Relaxed surfaces of CN3Zr4 (Pm-3m)

Miller indices refer to the conventional cell with roughly a = 4.6 Å. A slab's termination, or an adsorbate's site, needn't be the most stable one. Unless it was free, the lattice is the bulk crystal's, which may come from another functional.

A (100) slab (2 C, 6 N and 8 Zr atoms), relaxed in RPBE with the first 8 atoms held:
16
Lattice="4.6469 0 0 0 4.6469 0 0 0 21.9704" pbc="T T F"
C 0 0 6.162
N 2.323 2.323 6.308
Zr 2.323 0 6.363
Zr 0 2.323 6.363
Zr 0 0 8.573
N 2.323 0 8.573
N 0 2.323 8.573
Zr 2.323 2.323 8.573
Zr 2.323 0 10.848
Zr 0 2.323 10.848
N 2.323 2.323 10.935
C 0 0 10.959
Zr 0 0 13.116
Zr 2.323 2.323 13.074
N 2.323 0 13.245
N 0 2.323 13.245

A (100) slab (2 C, 6 N and 8 Zr atoms), relaxed in RPBE with the first 8 atoms held:
16
Lattice="4.6469 0 0 0 4.6469 0 0 0 21.9704" pbc="T T F"
N 2.323 0 6.219
N 0 2.323 6.219
Zr 0 0 6.363
Zr 2.323 2.323 6.394
C 0 0 8.573
Zr 2.323 0 8.573
Zr 0 2.323 8.573
N 2.323 2.323 8.573
Zr 2.323 2.323 10.825
Zr 0 0 10.867
N 2.323 0 10.96
N 0 2.323 10.96
Zr 2.323 0 13.115
Zr 0 2.323 13.115
N 2.323 2.323 13.13
C 0 0 13.331

A (100) slab with H added as an adsorbate (4 C, 1 H, 12 N and 16 Zr atoms), relaxed in RPBE with the first 16 atoms held:
33
Lattice="4.6469 4.6469 0 -4.6469 4.6469 0 0 0 21.9704" pbc="T T F"
C 0 0 6.162
C 0 4.647 6.162
N -2.323 2.323 6.308
N 2.323 2.323 6.308
Zr 0 2.323 6.363
Zr -2.323 4.647 6.363
Zr 2.323 4.647 6.363
Zr 0 6.97 6.363
Zr 0 0 8.573
Zr -2.323 2.323 8.573
N 0 2.323 8.573
Zr 2.323 2.323 8.573
N -2.323 4.647 8.573
Zr 0 4.647 8.573
N 2.323 4.647 8.573
N 0 6.97 8.573
Zr 0.029 2.324 10.854
N 2.323 2.323 10.934
Zr 2.324 4.618 10.854
Zr -2.323 4.676 10.854
Zr -0.029 6.97 10.854
C 0 0 10.968
N -2.323 2.323 10.959
C 0 4.647 10.968
Zr -2.323 2.324 13.07
Zr 0.001 4.648 13.131
Zr 4.646 4.646 13.131
N -0.018 2.324 13.208
N -2.323 4.629 13.208
N 2.324 4.665 13.208
N 0.018 6.971 13.208
Zr 2.323 2.323 13.32
H 2.321 2.321 15.255

A (100) slab with H added as an adsorbate (4 C, 1 H, 12 N and 16 Zr atoms), relaxed in RPBE with the first 16 atoms held:
33
Lattice="4.6469 4.6469 0 -4.6469 4.6469 0 0 0 21.9704" pbc="T T F"
N 0 2.323 6.219
N -2.323 4.647 6.219
N 2.323 4.647 6.219
N 0 6.97 6.219
Zr 0 0 6.363
Zr -2.323 2.323 6.394
Zr 2.323 2.323 6.394
Zr 0 4.647 6.363
C 0 0 8.573
N -2.323 2.323 8.573
Zr 0 2.323 8.573
N 2.323 2.323 8.573
Zr -2.323 4.647 8.573
C 0 4.647 8.573
Zr 2.323 4.647 8.573
Zr 0 6.97 8.573
Zr -2.327 2.327 10.814
Zr -2.323 6.97 10.812
Zr -0.002 0.002 10.866
Zr -0.004 4.651 10.858
N 0.001 2.327 10.959
N 2.32 4.646 10.959
N -2.323 4.651 10.95
N -0.004 6.97 10.95
N -2.318 2.318 13.116
N 2.323 2.324 13.119
Zr 0.005 2.369 13.094
Zr -2.299 4.64 13.101
Zr 2.278 4.642 13.094
Zr 0.007 6.946 13.101
C 0 4.647 13.336
C -4.629 4.629 13.509
H -0.357 0.357 14.521

A (100) slab with N added as an adsorbate (4 C, 13 N and 16 Zr atoms), relaxed in RPBE with the first 16 atoms held:
33
Lattice="4.6469 4.6469 0 -4.6469 4.6469 0 0 0 21.9704" pbc="T T F"
N 0 2.323 6.219
N -2.323 4.647 6.219
N 2.323 4.647 6.219
N 0 6.97 6.219
Zr 0 0 6.363
Zr -2.323 2.323 6.394
Zr 2.323 2.323 6.394
Zr 0 4.647 6.363
C 0 0 8.573
N -2.323 2.323 8.573
Zr 0 2.323 8.573
N 2.323 2.323 8.573
Zr -2.323 4.647 8.573
C 0 4.647 8.573
Zr 2.323 4.647 8.573
Zr 0 6.97 8.573
Zr -2.323 2.323 10.836
Zr 2.323 2.323 10.836
Zr 0 0 10.942
Zr 0 4.647 10.855
N 0 2.342 10.982
N -2.305 4.647 10.982
N 2.305 4.647 10.982
N 0 6.952 10.982
C 0 0 13.049
N -2.323 2.323 13.177
Zr 0 2.336 13.173
N 2.323 2.323 13.177
Zr -2.311 4.647 13.173
Zr 2.311 4.647 13.173
Zr 0 6.958 13.173
C 0 4.647 13.255
N 0 0 14.393

A (100) slab with N added as an adsorbate (4 C, 13 N and 16 Zr atoms), relaxed in RPBE with the first 16 atoms held:
33
Lattice="4.6469 4.6469 0 -4.6469 4.6469 0 0 0 21.9704" pbc="T T F"
N 0 2.323 6.219
N -2.323 4.647 6.219
N 2.323 4.647 6.219
N 0 6.97 6.219
Zr 0 0 6.363
Zr -2.323 2.323 6.394
Zr 2.323 2.323 6.394
Zr 0 4.647 6.363
C 0 0 8.573
N -2.323 2.323 8.573
Zr 0 2.323 8.573
N 2.323 2.323 8.573
Zr -2.323 4.647 8.573
C 0 4.647 8.573
Zr 2.323 4.647 8.573
Zr 0 6.97 8.573
Zr -2.328 2.328 10.832
Zr -2.31 6.957 10.828
Zr -4.626 4.626 10.947
Zr -0.013 4.66 10.855
N 0 2.333 10.976
N 2.314 4.647 10.976
N -2.306 4.651 10.966
N -0.004 6.953 10.966
C -0.005 0.005 13.135
N -2.299 2.299 13.132
Zr 0.007 2.372 13.112
Zr 2.275 4.64 13.112
N 2.317 2.33 13.16
Zr -2.334 4.629 13.2
Zr 0.018 6.981 13.2
C -0.002 4.649 13.269
N -4.296 4.296 14.408
